Relaxed structures from a DFT study of gaseous Si(OH)3(OMe); name: trihydroxy(methoxy)silane

They can include metastable forms and fragments. An ion may have rearranged or come apart. Learned potentials proposed many of the starting structures.

The neutral form of Si(OH)3(OMe) (1 C, 6 H, 4 O and 1 Si atoms, singlet), relaxed in ωB97X-D3(BJ):
12
pbc="F F F"
Si -0.036 0.462 0.642
O -0.579 1.851 -0.035
H 0.043 2.581 -0.07
O -1.364 -0.39 1.071
H -2.112 0.111 1.4
O 0.949 0.889 1.875
H 1.568 0.223 2.181
C 0.276 -1.172 -1.459
O 0.837 -0.494 -0.344
H -0.069 -0.459 -2.215
H 1.053 -1.802 -1.895
H -0.565 -1.799 -1.15

The cation of Si(OH)3(OMe) (1 C, 6 H, 4 O and 1 Si atoms, charge +1, doublet), relaxed in ωB97X-D3(BJ):
12
pbc="F F F"
Si -0.876 0.188 0.278
O -1.858 0.389 -0.961
H -2.054 1.228 -1.386
O -0.046 1.454 0.791
H -0.125 1.83 1.672
O -1.355 -0.799 1.432
H -2.09 -1.415 1.356
C 1.728 -0.506 -0.633
O 0.394 -0.798 -0.535
H 1.999 0.48 -0.262
H 2.246 -1.326 -0.081
H 2.038 -0.725 -1.672
